Relaxed point defects in KCuTe (P63/mmc)

Each is one defect in a periodic cell, named by the atoms that it adds and removes. Nearby atoms may have rearranged, and its site needn't be the most stable one. Unless it was free, the lattice is the bulk crystal's, which may come from another functional.

One Te vacancy (Cu18K18Te17, charge -4), relaxed in r2SCAN:
53
Lattice="0 0 10.0543 13.3246 0 0 6.6623 11.5394 0" pbc="T T T"
K 11.22 3.834 0.02
K 2.33 3.913 0.166
Te 8.882 5.096 2.408
Cu 15.581 6.421 2.446
Te 6.676 1.232 2.488
Te 11.126 1.249 2.46
Cu 8.893 2.505 2.466
Cu 13.347 2.561 2.465
Te 13.356 5.163 2.513
Cu 11.113 6.404 2.514
Te 6.673 8.98 2.519
Te 11.118 8.962 2.493
Te 15.561 8.97 2.539
Cu 8.894 10.237 2.504
Cu 13.338 10.22 2.525
Cu 17.775 10.245 2.542
Te 2.241 1.245 2.614
Cu 4.461 2.51 2.565
Te 4.485 5.11 2.592
Cu 6.686 6.411 2.562
K 11.032 3.902 4.844
K 15.497 3.817 5.015
K 8.95 0.006 5.145
K 6.663 3.698 5.138
K 4.449 7.637 5.088
K 8.898 7.607 5.053
K 13.322 7.597 5.1
K 11.101 11.533 5.179
K 13.309 0.28 5.348
Cu 12.054 2.55 7.389
Cu 13.248 4.631 7.392
Cu 6.651 1.403 7.481
Te 9.165 2.475 7.497
Cu 8.906 5.01 7.529
Te 6.647 6.254 7.547
Te 15.459 6.258 7.523
Cu 6.662 8.819 7.537
Cu 15.551 8.835 7.508
Te 8.872 10.111 7.487
Te 4.134 2.477 7.589
Cu 4.389 5.01 7.554
Te 11.152 6.281 7.56
Cu 11.109 8.854 7.567
Te 17.783 10.109 7.553
Te 13.334 10.178 7.552
Cu 14.397 2.611 7.823
K 13.358 0.181 9.793
K 8.945 0.002 9.893
K 6.658 3.688 9.921
K 11.027 11.538 9.938
K 4.433 7.627 10.02
K 8.87 7.649 9.996
K 13.354 7.604 9.975

One Te vacancy (Cu18K18Te17, charge -3, atomic moments summing to 0.4 μB), relaxed in r2SCAN:
53
Lattice="0 0 10.0543 13.3246 0 0 6.6623 11.5394 0" pbc="T T T"
Te 11.143 1.247 2.517
Te 2.259 1.263 2.529
Te 6.704 1.255 2.513
Cu 4.47 2.531 2.503
Cu 8.935 2.527 2.524
Cu 13.353 2.545 2.547
Te 4.481 5.099 2.507
Te 8.938 5.098 2.518
Te 13.377 5.117 2.508
Cu 6.71 6.386 2.52
Cu 11.162 6.381 2.543
Cu 15.584 6.383 2.479
Te 6.713 8.965 2.513
Te 11.155 8.956 2.504
Te 15.588 8.955 2.513
Cu 8.928 10.248 2.493
Cu 13.371 10.234 2.501
Cu 17.812 10.239 2.541
K 4.508 7.676 5.046
K 4.434 0.004 5.109
K 9.006 0.006 5.113
K 6.702 3.796 5.075
K 13.387 7.605 5.078
K 8.946 7.673 5.07
K 13.366 0.15 5.242
K 11.235 3.748 5.167
K 15.479 3.759 5.19
Cu 6.667 1.311 7.528
Te 4.432 2.551 7.528
Cu 13.061 2.717 7.535
Cu 13.47 4.99 7.5
Cu 4.51 5.099 7.516
Te 6.734 6.359 7.543
Te 11.187 6.397 7.544
Te 15.639 6.432 7.504
Cu 15.578 8.961 7.52
Te 8.901 10.238 7.538
Te 13.343 10.242 7.539
Cu 11.281 1.252 7.581
Te 8.91 2.516 7.563
Cu 8.957 5.095 7.562
Cu 6.718 8.92 7.565
Cu 11.09 8.949 7.557
Te 17.797 10.155 7.569
K 13.384 0.129 9.867
K 15.459 3.739 9.858
K 11.251 3.763 9.923
K 4.429 0.013 9.971
K 6.691 3.796 10.009
K 13.392 7.602 9.979
K 4.483 7.65 10.029
K 8.941 7.663 10.017
K 15.659 11.537 9.98
